Relaxed structures: WS2 on ZrSSe

In the stack, the two sheets are strained by up to about 3% to share a cell.

The stack (S11Se3W4Zr3), relaxed in r2SCAN+rVV10:
21
Lattice="6.4088 0 0 -3.2044 5.5502 0 0 0 23.4977" pbc="T T F"
S -1.068 1.85 6.986
S 2.137 3.701 6.986
S -1.068 5.549 6.985
Zr 0.001 0 8.39
Zr 3.205 1.85 8.385
Zr 0 3.7 8.389
Se 4.269 0.002 10.019
Se 1.073 1.849 10.014
Se 4.272 3.699 10.022
S 0.304 2.021 13.388
S 3.514 2.018 13.378
S -1.29 4.798 13.38
S 1.915 4.791 13.383
W 0.31 0.17 14.935
W 3.515 0.17 14.934
W -1.295 2.946 14.935
W 1.912 2.944 14.935
S 0.309 2.021 16.488
S 3.514 2.02 16.487
S -1.292 4.796 16.487
S 1.913 4.795 16.488
